Relaxed crystal structures

RbOH (P21/m), relaxed in r2SCAN+rVV10:
{"group": "P2_1/m", "cell": {"a": 4.127, "b": 4.131, "c": 5.876, "beta": 103.98}, "sites": [["Rb", "2e", 0.1724, 0.25, 0.287], ["O", "2e", 0.3289, 0.25, 0.7722], ["H", "2e", 0.4835, 0.25, 0.9239]]}

RbOH (Amm2), relaxed in r2SCAN:
{"group": "Amm2", "cell": {"a": 3.782, "b": 4.423, "c": 5.846}, "sites": [["Rb", "2a", 0, 0, 0], ["O", "2b", 0.5, 0, 0.364], ["H", "2b", 0.5, 0, 0.5289]]}

Rb2(OH)2·H2O (Amm2), relaxed in r2SCAN+rVV10:
{"group": "Amm2", "cell": {"a": 3.848, "b": 3.996, "c": 14.296}, "sites": [["Rb", "2a", 0, 0.5, 0.075], ["Rb", "2a", 0, 0.5, 0.3091], ["O", "2b", 0.5, 0, -0.0135], ["O", "2b", 0.5, 0, 0.1748], ["O", "2b", 0.5, 0, 0.3813], ["H", "2b", 0.5, 0, 0.0549], ["H", "2b", 0.5, 0, 0.2422], ["H", "4e", 0.5, 0.199, 0.4272]]}

Rb3(OH)3·2H2O (Pm), relaxed in r2SCAN+rVV10:
{"group": "Pm", "cell": {"a": 4.169, "b": 3.923, "c": 11.111, "beta": 84.4}, "sites": [["Rb", "1a", 0, 0, 0.093], ["Rb", "1a", 0.1462, 0, 0.4085], ["Rb", "1a", 0.5946, 0, 0.7526], ["O", "1b", 0.5447, 0.5, -0.0171], ["O", "1b", 0.363, 0.5, 0.2205], ["O", "1b", 0.6304, 0.5, 0.4819], ["O", "1b", 0.0981, 0.5, 0.6139], ["O", "1b", 0.0824, 0.5, 0.8587], ["H", "1b", 0.4967, 0.5, 0.0722], ["H", "1b", 0.5257, 0.5, 0.2766], ["H", "1b", 0.8037, 0.5, 0.5397], ["H", "1b", 0.4231, 0.5, 0.5392], ["H", "1b", 0.0956, 0.5, 0.7015], ["H", "1b", 0.2703, 0.5, 0.9153], ["H", "1b", 0.8703, 0.5, 0.9136]]}

Rb3(OH)3·2H2O (P1), relaxed in r2SCAN+rVV10:
{"group": "P1", "cell": {"a": 4.11, "b": 4.036, "c": 10.961, "alpha": 89.99, "beta": 84.09, "gamma": 90.38}, "sites": [["Rb", "1a", 0, 0, 0.093], ["Rb", "1a", 0.1991, 0.0459, 0.4016], ["Rb", "1a", 0.6037, 0.0308, 0.7458], ["O", "1a", 0.5397, 0.4022, 0.9677], ["O", "1a", 0.409, 0.5477, 0.2137], ["O", "1a", 0.6784, 0.5951, 0.4852], ["O", "1a", 0.1423, 0.4321, 0.6136], ["O", "1a", 0.0703, 0.6305, 0.8591], ["H", "1a", 0.51, 0.468, 0.0547], ["H", "1a", 0.5753, 0.5401, 0.2697], ["H", "1a", 0.8572, 0.5373, 0.5393], ["H", "1a", 0.4691, 0.5375, 0.5392], ["H", "1a", 0.118, 0.5163, 0.6973], ["H", "1a", 0.2571, 0.5371, 0.9048], ["H", "1a", 0.8576, 0.5374, 0.9053]]}

Rb3(OH)3·2H2O (P1), relaxed in r2SCAN+rVV10:
{"group": "P1", "cell": {"a": 4.036, "b": 4.168, "c": 10.943, "alpha": 84.21, "beta": 99.55, "gamma": 90.49}, "sites": [["Rb", "1a", 0.017, 0, 0.0876], ["Rb", "1a", 0.165, -0.3181, 0.3979], ["Rb", "1a", -0.1652, 0.5049, 0.7535], ["O", "1a", 0.5213, 0.5442, 0.0216], ["O", "1a", 0.6033, 0.1293, 0.2823], ["O", "1a", 0.737, 0.2432, 0.5074], ["O", "1a", 0.3339, -0.0665, 0.6396], ["O", "1a", 0.3499, 0.03, 0.8692], ["H", "1a", 0.5809, 0.3067, 0.2169], ["H", "1a", 0.4244, 0.8187, -0.0711], ["H", "1a", 0.6764, 0.2007, 0.4141], ["H", "1a", 0.5781, 0.1159, 0.5562], ["H", "1a", 0.4613, 0.3718, 0.9691], ["H", "1a", 1.1293, 0.0458, 0.5979], ["H", "1a", 0.3498, 0.9879, 0.7794]]}

Rb3(OH)3·2H2O (P1), relaxed in r2SCAN+rVV10:
{"group": "P1", "cell": {"a": 4.104, "b": 4.029, "c": 11.227, "alpha": 79, "beta": 85.72, "gamma": 89.14}, "sites": [["Rb", "1a", 0.448, 0.488, 0.093], ["Rb", "1a", 0.128, 0.3317, 0.4028], ["Rb", "1a", 0.5786, 0.133, 0.7468], ["O", "1a", 0.8789, 0.0482, 0.9727], ["O", "1a", 0.0157, 0.9286, 0.2149], ["O", "1a", 0.6114, 0.8396, 0.4879], ["O", "1a", 0.0888, 0.6004, 0.6143], ["O", "1a", 0.1264, 0.6084, 0.8594], ["H", "1a", 0.9323, 0.0053, 0.0585], ["H", "1a", 0.8168, 0.9071, 0.2674], ["H", "1a", 0.7952, 0.7511, 0.5415], ["H", "1a", 0.4071, 0.749, 0.5407], ["H", "1a", 0.0886, 0.6357, 0.6976], ["H", "1a", 0.0286, 0.7854, 0.9081], ["H", "1a", 0.0286, 0.3826, 0.9059]]}
